Relaxed surfaces of Sr2BiRuO6 (C2/m)

Miller indices refer to the conventional cell with roughly a = 10.1 Å, b = 5.9 Å, c = 6.0 Å, beta = 124.2°. A slab's termination, or an adsorbate's site, needn't be the most stable one. Unless it was free, the lattice is the bulk crystal's, which may come from another functional.

A (111) slab (6 Bi, 36 O, 6 Ru and 12 Sr atoms), relaxed in r2SCAN with the first 24 atoms held:
60
Lattice="8.3156 0 0 -0.0524 11.5835 0 0 0 24.0287" pbc="T T F"
O 8.13 3.963 10.39
O 8.103 9.754 10.39
O 4.767 4.793 10.669
O 4.741 10.584 10.669
O 0.278 1.276 10.971
O 0.252 7.068 10.971
O 2.171 3.226 11.66
O 2.145 9.018 11.66
Sr 2.291 0.026 11.939
Sr 2.265 5.818 11.939
Ru 0.264 2.936 12.014
Bi 4.422 2.936 12.014
Ru 0.238 8.728 12.014
Bi 4.396 8.728 12.014
Sr 6.58 0.055 12.09
Sr 6.553 5.847 12.09
O 6.673 2.646 12.369
O 6.647 8.438 12.369
O 0.251 4.596 13.058
O 0.224 10.388 13.058
O 4.077 1.08 13.359
O 4.051 6.872 13.359
O 0.715 1.91 13.639
O 0.689 7.702 13.639
O 4.349 4.379 8.033
O 4.323 10.171 8.032
O 0.304 2.255 8.082
O 0.278 8.047 8.082
O 6.271 0.482 8.819
O 6.245 6.273 8.819
Bi 0.203 0.398 8.903
Sr 6.383 3.097 8.903
Bi 0.177 6.189 8.903
Sr 6.357 8.889 8.903
Sr 2.256 3.223 9.136
Sr 2.23 9.015 9.136
Ru 4.427 0.037 9.164
Ru 4.4 5.828 9.164
O 2.471 5.771 9.401
O 2.445 11.562 9.401
O 4.336 1.87 9.983
O 4.31 7.662 9.983
O 4.508 4.003 14.046
O 4.482 9.795 14.046
O 6.374 0.102 14.627
O 6.347 5.894 14.628
Ru 4.444 0.045 14.864
Sr 6.588 2.65 14.893
Ru 4.418 5.836 14.864
Sr 6.562 8.442 14.893
Sr 2.461 2.776 15.126
Bi 0.326 5.475 15.126
Sr 2.435 8.568 15.126
Bi 0.3 11.267 15.126
O 2.574 5.391 15.21
O 2.548 11.183 15.21
O 0.225 3.618 15.947
O 0.199 9.409 15.947
O 4.495 1.494 15.996
O 4.469 7.285 15.996

A (111) slab with OH added as an adsorbate (6 Bi, 1 H, 37 O, 6 Ru and 12 Sr atoms, net moment 1 μB), relaxed in r2SCAN with the first 34 atoms held:
62
Lattice="8.3156 0 0 -0.0524 11.5835 0 0 0 24.0287" pbc="T T F"
O 0.304 2.255 6.832
O 4.349 4.379 6.783
O 0.278 8.047 6.832
O 4.323 10.171 6.782
O 6.271 0.482 7.569
O 6.245 6.273 7.569
Bi 0.203 0.398 7.653
Sr 6.383 3.097 7.653
Bi 0.177 6.189 7.653
Sr 6.357 8.889 7.653
Ru 4.427 0.037 7.914
Sr 2.256 3.223 7.886
Ru 4.4 5.828 7.914
Sr 2.23 9.015 7.886
O 2.471 5.771 8.151
O 2.445 11.562 8.151
O 4.336 1.87 8.733
O 4.31 7.662 8.733
O 8.13 3.963 9.14
O 8.103 9.754 9.14
O 4.767 4.793 9.419
O 4.741 10.584 9.419
O 0.278 1.276 9.721
O 0.252 7.068 9.721
O 2.171 3.226 10.41
O 2.145 9.018 10.41
Sr 2.291 0.026 10.689
Sr 2.265 5.818 10.689
Sr 6.58 0.055 10.84
Ru 0.264 2.936 10.764
Bi 4.422 2.936 10.764
Sr 6.553 5.847 10.84
Ru 0.238 8.728 10.764
Bi 4.396 8.728 10.764
O 6.593 8.436 11.136
O 6.67 2.693 11.203
O 4.342 0.753 11.822
O 0.12 10.434 11.847
O 0.287 4.668 11.874
O 4.217 6.822 11.875
O 0.824 1.848 12.251
O 0.639 7.642 12.284
O 4.349 3.952 12.646
O 2.528 10.989 13.238
O 6.348 5.744 13.296
O 6.352 0.35 13.413
Ru 4.423 11.57 13.494
O 2.487 5.631 13.633
Ru 4.421 5.744 13.59
Sr 6.696 8.329 13.692
Sr 6.429 2.873 13.769
Sr 2.448 8.448 13.82
O 4.735 9.836 13.78
Bi 0.421 11.28 13.803
Sr 2.39 2.979 13.886
Bi 0.271 5.533 13.86
O 4.129 1.202 14.716
O 0.217 3.661 14.686
O 4.52 7.222 14.661
O 0.333 9.408 14.653
O 4.6 4.428 15.109
H 4.678 4.939 15.923

A (111) slab with OH added as an adsorbate (6 Bi, 1 H, 37 O, 6 Ru and 12 Sr atoms, net moment 1 μB), relaxed in HSE06+D4 with the first 34 atoms held:
62
Lattice="8.3156 0 0 -0.0524 11.5835 0 0 0 24.0287" pbc="T T F"
O 0.304 2.255 6.832
O 4.349 4.379 6.783
O 0.278 8.047 6.832
O 4.323 10.171 6.782
O 6.271 0.482 7.569
O 6.245 6.273 7.569
Bi 0.203 0.398 7.653
Sr 6.383 3.097 7.653
Bi 0.177 6.189 7.653
Sr 6.357 8.889 7.653
Ru 4.427 0.037 7.914
Sr 2.256 3.223 7.886
Ru 4.4 5.828 7.914
Sr 2.23 9.015 7.886
O 2.471 5.771 8.151
O 2.445 11.562 8.151
O 4.336 1.87 8.733
O 4.31 7.662 8.733
O 8.13 3.963 9.14
O 8.103 9.754 9.14
O 4.767 4.793 9.419
O 4.741 10.584 9.419
O 0.278 1.276 9.721
O 0.252 7.068 9.721
O 2.171 3.226 10.41
O 2.145 9.018 10.41
Sr 2.291 0.026 10.689
Sr 2.265 5.818 10.689
Sr 6.58 0.055 10.84
Ru 0.264 2.936 10.764
Bi 4.422 2.936 10.764
Sr 6.553 5.847 10.84
Ru 0.238 8.728 10.764
Bi 4.396 8.728 10.764
O 6.604 8.426 11.128
O 6.684 2.685 11.184
O 4.323 0.737 11.818
O 0.087 10.42 11.84
O 0.273 4.665 11.861
O 4.218 6.822 11.853
O 0.816 1.878 12.243
O 0.65 7.659 12.259
O 4.373 3.969 12.624
O 2.519 10.918 13.174
O 6.339 5.76 13.28
O 6.273 0.419 13.44
Ru 4.409 11.569 13.47
O 2.498 5.624 13.585
Ru 4.433 5.746 13.555
Sr 6.5 2.925 13.705
Sr 6.71 8.325 13.668
O 4.754 9.847 13.677
Bi 0.306 5.557 13.811
Sr 2.457 8.433 13.786
Bi 0.483 11.234 13.769
Sr 2.398 3.007 13.857
O 4.513 7.217 14.607
O 0.355 9.385 14.625
O 3.984 1.095 14.713
O 0.254 3.711 14.66
O 4.604 4.445 15.065
H 4.664 4.944 15.884

A (111) slab (6 Bi, 36 O, 6 Ru and 12 Sr atoms), relaxed in RPBE with the first 24 atoms held:
60
Lattice="8.462 0 0 -0.1167 11.7921 0 0 0 24.1765" pbc="T T F"
O 8.197 4.021 10.433
O 8.138 9.917 10.433
O 4.789 4.889 10.722
O 4.73 10.785 10.722
O 0.226 1.294 11.036
O 0.167 7.19 11.036
O 2.136 3.291 11.723
O 2.077 9.187 11.723
Sr 2.265 0.013 12.006
Sr 2.207 5.909 12.006
Ru 0.199 2.987 12.088
Bi 4.43 2.987 12.088
Ru 0.141 8.883 12.088
Bi 4.372 8.883 12.088
Sr 6.653 0.066 12.171
Sr 6.595 5.962 12.171
O 6.724 2.683 12.454
O 6.666 8.579 12.454
O 0.172 4.681 13.141
O 0.114 10.577 13.141
O 4.071 1.086 13.455
O 4.013 6.982 13.455
O 0.663 1.954 13.743
O 0.605 7.85 13.743
O 4.375 4.454 8.028
O 4.317 10.35 8.028
O 0.283 2.299 8.053
O 0.225 8.195 8.053
O 6.316 0.507 8.758
O 6.257 6.404 8.758
Bi 0.158 0.434 8.924
Sr 6.437 3.135 8.892
Bi 0.1 6.331 8.924
Sr 6.379 9.032 8.892
Sr 2.259 3.282 9.147
Sr 2.2 9.178 9.147
Ru 4.472 0.019 9.185
Ru 4.413 5.915 9.185
O 2.45 5.836 9.407
O 2.391 11.732 9.407
O 4.365 1.884 10.02
O 4.306 7.78 10.02
O 4.495 4.091 14.157
O 4.437 9.987 14.157
O 6.41 0.139 14.769
O 6.352 6.035 14.769
Ru 4.446 0.059 14.992
Sr 6.601 2.692 15.03
Ru 4.388 5.955 14.992
Sr 6.543 8.588 15.03
Sr 2.423 2.839 15.285
Bi 0.239 5.54 15.252
Sr 2.364 8.735 15.285
Bi 0.181 11.436 15.252
O 2.544 5.467 15.419
O 2.486 11.363 15.419
O 4.485 1.521 16.148
O 0.114 3.676 16.124
O 4.427 7.417 16.148
O 0.056 9.572 16.124

A (111) slab with H added as an adsorbate (6 Bi, 1 H, 36 O, 6 Ru and 12 Sr atoms, net moment 1 μB), relaxed in r2SCAN with the first 34 atoms held:
61
Lattice="8.3156 0 0 -0.0524 11.5835 0 0 0 24.0287" pbc="T T F"
O 0.304 2.255 6.832
O 4.349 4.379 6.783
O 0.278 8.047 6.832
O 4.323 10.171 6.782
O 6.271 0.482 7.569
O 6.245 6.273 7.569
Bi 0.203 0.398 7.653
Sr 6.383 3.097 7.653
Bi 0.177 6.189 7.653
Sr 6.357 8.889 7.653
Ru 4.427 0.037 7.914
Sr 2.256 3.223 7.886
Ru 4.4 5.828 7.914
Sr 2.23 9.015 7.886
O 2.471 5.771 8.151
O 2.445 11.562 8.151
O 4.336 1.87 8.733
O 4.31 7.662 8.733
O 8.13 3.963 9.14
O 8.103 9.754 9.14
O 4.767 4.793 9.419
O 4.741 10.584 9.419
O 0.278 1.276 9.721
O 0.252 7.068 9.721
O 2.171 3.226 10.41
O 2.145 9.018 10.41
Sr 2.291 0.026 10.689
Sr 2.265 5.818 10.689
Sr 6.58 0.055 10.84
Ru 0.264 2.936 10.764
Bi 4.422 2.936 10.764
Sr 6.553 5.847 10.84
Ru 0.238 8.728 10.764
Bi 4.396 8.728 10.764
O 6.652 2.668 11.114
O 6.615 8.436 11.151
O 4.237 6.83 11.746
O 4.34 0.775 11.831
O 0.257 4.628 11.911
O 0.148 10.433 11.851
O 0.706 1.837 12.283
O 0.656 7.61 12.273
O 4.461 3.819 12.789
O 2.525 11.056 13.266
O 6.376 0.302 13.384
O 6.368 5.711 13.369
Ru 4.426 11.58 13.507
Sr 6.648 2.789 13.597
O 2.529 5.498 13.615
Ru 4.457 5.668 13.663
Sr 6.665 8.292 13.693
Sr 2.36 2.863 13.772
Sr 2.459 8.463 13.77
O 4.716 9.855 13.834
Bi 0.382 11.233 13.829
Bi 0.33 5.524 13.905
O 4.482 7.248 14.585
O 0.326 9.356 14.644
O 4.191 1.222 14.732
O 0.293 3.651 14.719
H 4.592 4.828 15.032

A (111) slab (8 Bi, 48 O, 8 Ru and 16 Sr atoms), relaxed in r2SCAN+rVV10 with the first 32 atoms held:
80
Lattice="8.29 0 0 -0.0347 11.5377 0 0 0 26.9573" pbc="T T F"
O 2.196 3.22 11.642
O 2.178 8.989 11.642
Sr 2.312 0.035 11.925
Sr 2.295 5.803 11.925
Ru 0.294 2.931 11.999
Bi 4.438 2.931 11.999
Ru 0.276 8.7 11.999
Bi 4.421 8.7 11.999
Sr 6.582 0.058 12.072
Sr 6.565 5.827 12.072
O 6.681 2.642 12.355
O 6.664 8.41 12.355
O 0.283 4.588 13.038
O 0.266 10.357 13.038
O 4.093 1.082 13.337
O 4.076 6.851 13.337
O 0.748 1.91 13.62
O 0.731 7.679 13.62
O 4.541 4.173 13.919
O 4.523 9.942 13.919
O 6.45 0.351 14.602
O 6.433 6.12 14.602
Sr 6.549 2.935 14.885
Sr 6.532 8.703 14.885
Bi 0.403 0.062 14.959
Ru 4.548 0.062 14.959
Sr 2.529 2.958 15.033
Bi 0.386 5.831 14.959
Ru 4.531 5.831 14.959
Sr 2.512 8.727 15.033
O 2.628 5.541 15.315
O 2.611 11.31 15.315
O 0.319 2.272 8.109
O 0.301 8.04 8.11
O 4.436 4.373 8.167
O 4.418 10.142 8.167
Bi 0.258 0.386 8.885
Bi 0.24 6.155 8.885
Sr 6.446 3.086 8.983
Sr 6.429 8.854 8.983
O 6.311 0.451 9.064
Sr 2.3 3.232 9.126
O 6.294 6.22 9.064
Sr 2.283 9.001 9.126
Ru 4.437 0.086 9.257
Ru 4.42 5.855 9.258
O 2.5 0.045 9.361
O 2.483 5.814 9.361
O 4.338 1.972 9.918
O 4.32 7.741 9.918
O 8.145 4.02 10.502
O 8.128 9.789 10.502
O 0.296 1.21 10.903
O 4.572 5.019 10.915
O 0.279 6.979 10.903
O 4.555 10.787 10.915
O 0.252 3.743 16.042
O 0.235 9.512 16.042
O 4.545 1.783 16.055
O 4.528 7.551 16.055
O 4.969 4.741 16.455
O 4.951 10.51 16.455
O 0.504 1.021 17.04
O 0.486 6.79 17.04
O 2.341 2.947 17.597
O 2.324 8.716 17.597
Ru 0.405 2.907 17.7
Ru 0.387 8.676 17.7
Sr 2.524 5.53 17.832
Sr 2.507 11.298 17.832
O 6.82 2.542 17.893
O 6.803 8.311 17.894
Sr 6.668 5.676 17.974
Sr 6.65 11.445 17.974
Bi 4.584 2.607 18.072
Bi 4.567 8.376 18.072
O 4.523 0.721 18.848
O 0.389 4.388 18.79
O 4.506 6.49 18.848
O 0.371 10.158 18.79

A (110) slab (6 Bi, 36 O, 6 Ru and 12 Sr atoms), relaxed in r2SCAN+rVV10 with the first 22 atoms held:
60
Lattice="5.9266 0 0 -0.3061 10.0761 0 0 0 29.6239" pbc="T T F"
Bi 2.81 1.704 12.441
Bi 5.621 6.742 12.441
O 4.45 0.45 13.431
O 1.334 5.488 13.431
Sr 5.784 3.354 13.602
Sr 2.668 8.392 13.602
O 3.293 3.55 13.74
O 0.177 8.588 13.74
O 1.17 1.196 13.956
O 3.98 6.234 13.956
Ru 5.774 0.036 14.812
Ru 2.657 5.074 14.812
O 1.334 3.915 15.668
O 4.144 8.953 15.668
O 5.138 1.561 15.884
O 2.022 6.599 15.884
Sr 2.646 1.757 16.022
Sr 5.457 6.795 16.022
O 3.98 4.661 16.193
O 0.864 9.699 16.193
Bi 5.621 3.407 17.183
Bi 2.504 8.445 17.183
Bi 5.357 10.033 7.862
O 4.392 3.919 8.814
O 3.229 7.105 8.929
O 0.654 8.744 8.889
O 0.336 1.602 8.969
Sr 5.656 6.361 9.002
Sr 2.738 2.105 9.143
O 1.2 4.323 9.144
O 3.65 9.895 9.052
Ru 5.725 3.382 9.987
Ru 2.572 8.426 10.033
O 1.404 7.182 10.944
O 4.417 2.269 10.985
O 5.242 4.924 11.115
Sr 2.66 5.043 11.102
O 1.955 9.935 11.193
Sr 5.754 0.109 11.264
O 1.227 2.849 11.34
O 3.981 8.09 11.287
O 1.281 2.264 18.281
O 4.141 7.1 18.337
Sr 2.676 5.001 18.358
O 0.242 5.26 18.418
Sr 5.771 0.07 18.513
O 3.189 0.187 18.509
O 4.017 2.84 18.642
O 0.791 8.01 18.681
Ru 2.705 1.729 19.638
Ru 5.552 6.761 19.589
O 1.3 0.788 20.476
Sr 5.691 2.999 20.486
O 4.476 5.287 20.565
Sr 2.468 8.827 20.621
O 2.166 3.509 20.655
O 1.546 6.441 20.73
O 4.893 8.076 20.699
O 4.033 1.191 20.815
Bi 2.769 5.155 21.758

A (31-1) slab (8 Bi, 48 O, 8 Ru and 16 Sr atoms), relaxed in r2SCAN+rVV10 with the first 32 atoms held:
80
Lattice="8.29 0 0 -0.4029 11.8411 0 0 0 26.5179" pbc="T T F"
O 6.279 2.59 11.526
O 6.077 8.511 11.526
Sr 6.146 0.059 11.805
Bi 4.036 2.945 11.817
Ru 8.181 2.945 11.817
Sr 1.925 5.832 11.828
Sr 5.945 5.979 11.805
Bi 3.834 8.866 11.817
Ru 7.979 8.866 11.817
Sr 1.723 11.752 11.828
O 1.793 3.3 12.108
O 1.591 9.221 12.108
O 7.726 4.562 12.846
O 7.525 10.482 12.846
O 4.138 1.018 13.049
O 3.936 6.939 13.049
O 8.171 1.897 13.469
O 7.969 7.817 13.469
O 4.381 4.274 13.672
O 4.179 10.194 13.672
O 2.024 5.535 14.41
O 1.823 11.456 14.41
Sr 6.162 2.856 14.713
Sr 1.892 3.004 14.69
Ru 3.926 5.89 14.701
Bi 8.071 5.89 14.701
Sr 5.96 8.777 14.713
Sr 1.691 8.925 14.69
Ru 3.725 11.811 14.701
Bi 7.87 11.811 14.701
O 6.03 0.325 14.992
O 5.828 6.246 14.992
O -0.023 2.227 7.963
O -0.225 8.148 7.963
O 4.227 4.419 8.064
O 4.025 10.339 8.064
Bi -0.007 0.349 8.767
Bi -0.208 6.269 8.767
Sr 1.936 3.252 8.925
O 2.064 5.777 8.946
Sr 1.735 9.172 8.925
O 1.862 11.698 8.946
Sr 6.169 3.032 9.009
Sr 5.968 8.952 9.009
Ru 3.96 5.916 9.092
Ru 3.758 11.837 9.092
O 6.058 0.447 9.223
O 5.857 6.368 9.223
O 3.843 1.871 9.791
O 3.642 7.792 9.791
O -0.087 4.045 10.275
O -0.288 9.966 10.275
O 0.277 1.229 10.75
O 3.986 4.998 10.72
O 0.075 7.149 10.75
O 3.785 10.919 10.72
O 3.742 1.686 15.768
O 8.121 3.837 15.798
O 3.54 7.607 15.768
O 7.919 9.758 15.798
O 3.904 4.79 16.243
O 3.702 10.711 16.243
O 0.175 1.044 16.726
O -0.026 6.964 16.726
O 6.25 2.468 17.295
O 6.049 8.388 17.295
Ru 8.147 2.919 17.426
Ru 7.946 8.84 17.426
Sr 5.937 5.804 17.509
Sr 5.736 11.724 17.509
O 1.753 3.059 17.572
Sr 1.88 5.584 17.593
O 1.551 8.979 17.572
Sr 1.679 11.504 17.593
Bi 4.025 2.566 17.751
Bi 3.824 8.487 17.751
O 7.88 4.417 18.454
O 7.679 10.337 18.454
O 4.041 0.688 18.555
O 3.84 6.608 18.555

A (001) slab (6 Bi, 36 O, 6 Ru and 12 Sr atoms), relaxed in r2SCAN+rVV10 with the first 22 atoms held:
60
Lattice="5.7964 0 0 0 9.976 0 0 0 30.0893" pbc="T T F"
Bi 2.898 1.649 12.596
Bi 0 6.637 12.596
O 2.898 3.786 13.469
O 0 8.773 13.469
Sr 0 3.295 13.917
Sr 2.898 8.283 13.917
O 1.367 1.102 14.209
O 4.429 1.102 14.209
O 1.531 6.09 14.209
O 4.266 6.09 14.209
Ru 2.898 4.967 15.045
Ru 0 9.955 15.045
O 1.531 3.845 15.881
O 4.266 3.845 15.881
O 1.367 8.833 15.881
O 4.429 8.833 15.881
Sr 2.898 1.652 16.172
Sr 0 6.64 16.172
O 0 1.161 16.62
O 2.898 6.149 16.62
Bi 0 3.298 17.493
Bi 2.898 8.286 17.493
Bi 2.898 5.028 7.932
O 2.898 6.989 8.475
O 0 2.266 8.586
Sr 2.898 1.297 9.07
Sr 0 7.079 9.116
O 1.4 4.629 9.299
O 4.397 4.629 9.299
O 1.503 9.252 9.334
O 4.294 9.252 9.334
Ru 0 3.324 10.066
Ru 2.898 8.293 10.174
O 1.389 2.229 10.892
O 4.408 2.229 10.892
O 1.539 7.142 11.038
O 4.258 7.142 11.038
Sr 0 0.037 11.184
Sr 2.898 5.001 11.356
O 0 4.505 11.744
O 2.898 9.511 11.679
O 2.898 0.442 18.345
O 0 5.412 18.411
Sr 0 9.922 18.733
Sr 2.898 4.91 18.906
O 1.36 7.781 19.051
O 4.437 7.781 19.051
O 1.509 2.718 19.198
O 4.287 2.718 19.198
Ru 0 6.63 19.915
Ru 2.898 1.623 20.023
O 1.498 0.318 20.79
O 4.298 0.318 20.79
O 1.395 5.671 20.756
O 4.401 5.671 20.756
Sr 0 3.65 21.02
Sr 2.898 7.844 20.974
O 2.898 2.681 21.504
O 0 7.935 21.615
Bi 0 9.895 22.157

A (100) slab (4 Bi, 24 O, 4 Ru and 8 Sr atoms), relaxed in r2SCAN+rVV10 with the first 17 atoms held:
40
Lattice="5.7964 0 0 0 5.9266 0 0 0 30.4762" pbc="T T F"
Sr 0 2.974 11.974
Sr 2.898 5.763 12.061
O 0 0.483 12.214
O 1.367 4.45 13.622
O 4.429 4.45 13.622
Bi 2.898 2.81 14.078
Ru 0 5.774 14.078
O 1.367 1.17 14.534
O 4.429 1.17 14.534
O 0 5.138 15.942
Sr 2.898 5.784 16.095
Sr 0 2.646 16.182
O 2.898 3.293 16.335
O 1.531 1.334 17.743
O 4.266 1.334 17.743
Ru 2.898 2.657 18.199
Bi 0 5.621 18.199
O 0 5.481 7.756
O 2.898 3.404 7.974
Sr 0 3.106 8.128
Sr 2.898 5.787 8.08
O 1.544 1.559 9.384
O 4.252 1.559 9.384
Ru 2.898 2.9 9.842
Bi 0 0.024 9.872
O 1.528 4.232 10.241
O 4.269 4.232 10.241
O 2.898 2.321 11.756
O 1.525 3.975 18.63
O 4.272 3.975 18.63
O 2.898 2.125 20.212
O 0 0.15 20.294
Sr 0 2.661 20.31
Sr 2.898 5.522 20.442
O 1.342 4.131 21.822
O 4.454 4.131 21.822
Ru 0 5.572 22.083
O 1.38 0.87 22.399
O 4.417 0.87 22.399
Bi 2.898 2.586 22.391

A (100) slab (4 Bi, 24 O, 4 Ru and 8 Sr atoms), relaxed in r2SCAN+rVV10 with the first 18 atoms held:
40
Lattice="5.7964 0 0 0 5.9266 0 0 0 31.7974" pbc="T T F"
O 0 0.483 11.974
O 1.367 4.45 13.382
O 4.429 4.45 13.382
Bi 2.898 2.81 13.838
Ru 0 5.774 13.838
O 1.367 1.17 14.295
O 4.429 1.17 14.295
O 0 5.138 15.702
Sr 0 2.646 15.942
Sr 2.898 5.784 15.856
O 2.898 3.293 16.095
O 1.531 1.334 17.503
O 4.266 1.334 17.503
Ru 2.898 2.657 17.959
Bi 0 5.621 17.959
O 1.531 3.98 18.415
O 4.266 3.98 18.415
O 2.898 2.022 19.823
O 2.898 3.412 8.02
Sr 0 3.198 8.318
O 1.42 1.704 9.548
O 4.376 1.704 9.548
Ru 2.898 2.983 9.805
Bi 0 0.086 9.851
O 1.474 4.285 10.255
O 4.323 4.285 10.255
O 2.898 2.325 11.725
Sr 0 2.961 11.843
Sr 2.898 5.775 11.812
Sr 0 2.656 19.986
Sr 2.898 5.471 19.954
O 0 0.179 20.073
O 1.424 4.146 21.542
O 4.372 4.146 21.542
Bi 2.898 2.419 21.947
Ru 0 5.448 21.993
O 1.478 0.8 22.249
O 4.318 0.8 22.249
Sr 2.898 5.233 23.48
O 0 5.019 23.778

A (110) slab (10 Bi, 60 O, 10 Ru and 20 Sr atoms), relaxed in r2SCAN+rVV10 with the first 38 atoms held:
100
Lattice="5.9266 0 0 -0.3061 10.0761 0 0 0 39.1065" pbc="T T F"
O 1.334 3.915 15.668
O 4.144 8.953 15.668
O 5.138 1.561 15.884
O 2.022 6.599 15.884
Sr 2.646 1.757 16.022
Sr 5.457 6.795 16.022
O 3.98 4.661 16.193
O 0.864 9.699 16.193
Bi 5.621 3.407 17.183
Bi 2.504 8.445 17.183
O 1.334 2.153 18.172
O 4.144 7.191 18.172
Sr 5.784 0.019 18.343
Sr 2.668 5.057 18.343
O 3.293 0.215 18.481
O 0.177 5.253 18.481
O 3.98 2.9 18.697
O 0.864 7.938 18.697
Ru 2.657 1.74 19.553
Ru 5.468 6.778 19.553
O 1.334 0.58 20.409
O 4.144 5.618 20.409
O 2.022 3.265 20.626
O 4.832 8.303 20.626
Sr 5.457 3.461 20.763
Sr 2.34 8.499 20.763
O 3.98 1.327 20.934
O 0.864 6.365 20.934
Bi 5.621 0.073 21.924
Bi 2.504 5.111 21.924
O 4.144 3.857 22.914
O 1.028 8.895 22.914
Sr 2.668 1.723 23.084
Sr 5.478 6.761 23.084
O 0.177 1.919 23.222
O 2.987 6.957 23.222
O 0.864 4.603 23.439
O 3.674 9.641 23.439
Bi 5.321 10.043 7.874
O 3.232 7.247 8.769
O 0.313 1.635 8.946
O 4.392 3.99 8.893
O 0.603 8.802 8.98
Sr 5.635 6.406 9.115
O 3.615 9.979 9.081
Sr 2.725 2.176 9.157
O 1.209 4.337 9.228
Ru 5.724 3.394 10.035
Ru 2.602 8.43 10.009
O 1.515 7.127 10.929
O 4.38 2.289 11.033
Sr 5.773 0.138 11.196
O 5.29 4.881 11.222
Sr 2.707 4.955 11.25
O 4.073 8.06 11.159
O 1.975 9.852 11.333
O 1.242 2.736 11.352
Bi 2.807 1.598 12.504
Bi 5.712 6.8 12.502
O 4.527 0.336 13.391
O 1.319 5.507 13.404
Sr 5.792 3.351 13.511
Sr 2.724 8.355 13.53
O 3.286 3.602 13.727
O 0.252 8.499 13.848
O 4.023 6.235 13.923
O 1.146 1.208 14
Ru 5.783 0.025 14.828
Ru 2.668 5.073 14.818
Ru 5.457 3.445 24.289
Ru 2.342 8.493 24.279
O 1.052 7.31 25.107
O 4.103 2.283 25.183
O 1.947 0.018 25.259
O 4.838 4.916 25.379
Sr 5.401 0.163 25.577
Sr 2.333 5.167 25.595
O 0.879 3.011 25.702
O 3.597 8.182 25.716
Bi 2.412 1.718 26.604
Bi 5.317 6.919 26.603
O 0.956 5.782 27.755
O -0.084 8.741 27.774
O 4.051 0.459 27.948
O 2.835 3.637 27.884
Sr 5.418 3.562 27.857
Sr 2.351 8.38 27.911
O 3.744 6.229 28.074
O 0.683 1.39 28.177
Ru 5.523 0.088 29.098
Ru 2.401 5.123 29.071
O 0.99 4.18 29.879
Sr 5.401 6.343 29.949
Sr 2.491 2.111 29.991
O 4.204 8.615 30.026
O 1.29 9.792 30.127
O 3.734 4.527 30.212
O 1.885 6.882 30.161
O 4.893 1.271 30.338
Bi 2.498 8.551 31.232

A (111) slab (12 Bi, 72 O, 12 Ru and 24 Sr atoms), relaxed in r2SCAN+rVV10 with the first 40 atoms held:
120
Lattice="8.29 0 0 -0.0347 11.5377 0 0 0 32.8778" pbc="T T F"
O 0.748 1.91 13.62
O 0.731 7.679 13.62
O 4.541 4.173 13.919
O 4.523 9.942 13.919
O 6.45 0.351 14.602
O 6.433 6.12 14.602
Sr 6.549 2.935 14.885
Sr 6.532 8.703 14.885
Bi 0.403 0.062 14.959
Ru 4.548 0.062 14.959
Sr 2.529 2.958 15.033
Bi 0.386 5.831 14.959
Ru 4.531 5.831 14.959
Sr 2.512 8.727 15.033
O 2.628 5.541 15.315
O 2.611 11.31 15.315
O 4.538 1.719 15.999
O 4.52 7.488 15.999
O 0.04 3.982 16.297
O 0.023 9.751 16.297
O 4.985 4.81 16.581
O 4.968 10.579 16.581
O 0.505 1.304 16.879
O 0.488 7.073 16.879
O 2.397 3.251 17.562
O 2.38 9.02 17.562
Sr 2.514 0.066 17.845
Sr 2.496 5.834 17.845
Ru 0.495 2.962 17.919
Bi 4.64 2.962 17.919
Ru 0.478 8.731 17.919
Bi 4.623 8.731 17.919
Sr 6.784 0.089 17.993
Sr 6.766 5.858 17.993
O 6.883 2.673 18.276
O 6.866 8.441 18.276
O 0.485 4.619 18.959
O 0.468 10.388 18.959
O 4.295 1.113 19.257
O 4.277 6.882 19.257
O 0.337 2.318 8.109
O 0.319 8.087 8.109
O 4.522 4.379 8.24
O 4.504 10.148 8.24
Bi 0.301 0.413 8.831
Bi 0.283 6.182 8.831
Sr 6.488 3.088 9.094
Sr 2.341 3.253 9.144
Sr 6.47 8.857 9.094
Sr 2.323 9.022 9.144
O 6.384 0.462 9.214
O 6.367 6.231 9.215
Ru 4.479 0.09 9.333
Ru 4.462 5.859 9.333
O 2.541 0.032 9.373
O 2.524 5.801 9.373
O 4.341 1.98 9.927
O 4.323 7.749 9.927
O 8.239 4.122 10.521
O 8.222 9.891 10.521
O 0.388 1.281 10.849
O 0.37 7.05 10.849
O 4.607 5.078 11.01
O 4.589 10.847 11.01
O 2.251 3.258 11.684
O 2.234 9.027 11.684
Sr 2.267 0.057 11.959
Sr 6.768 0.076 11.995
Bi 4.438 2.881 12.044
Ru 0.332 2.961 11.981
Sr 2.249 5.826 11.959
Sr 6.75 5.845 11.995
Bi 4.421 8.65 12.044
Ru 0.315 8.73 11.981
O 6.721 2.643 12.284
O 6.704 8.412 12.284
O 0.316 4.54 13.12
O 0.298 10.309 13.12
O 4.022 1.161 13.378
O 4.005 6.93 13.378
O 1.02 1.863 19.499
O 1.003 7.631 19.499
O 4.71 4.253 19.758
O 4.692 10.021 19.758
O 6.612 0.381 20.594
O 6.594 6.15 20.594
Bi 0.605 0.143 20.834
Bi 0.587 5.912 20.834
Ru 4.71 0.063 20.897
Sr 6.565 2.948 20.882
Sr 2.776 2.967 20.918
Ru 4.693 5.832 20.897
Sr 2.759 8.736 20.918
Sr 6.548 8.717 20.882
O 2.774 5.535 21.194
O 2.757 11.304 21.194
O 0.419 3.715 21.868
O 0.402 9.483 21.868
O 4.655 1.743 22.029
O 4.638 7.511 22.029
O 5.077 4.671 22.357
O 5.059 10.439 22.357
O 0.702 1.044 22.951
O 0.685 6.812 22.951
Ru 0.564 2.934 23.545
O 2.501 2.992 23.505
Ru 0.546 8.702 23.545
O 2.484 8.761 23.505
O 6.948 2.561 23.663
Sr 2.685 5.54 23.733
O 6.931 8.33 23.663
Sr 2.668 11.309 23.733
Sr 6.828 5.704 23.784
Sr 6.81 11.473 23.784
Bi 4.742 2.61 24.047
Bi 4.725 8.379 24.047
O 0.504 4.414 24.638
O 0.487 10.182 24.638
O 4.706 0.705 24.769
O 4.689 6.474 24.769
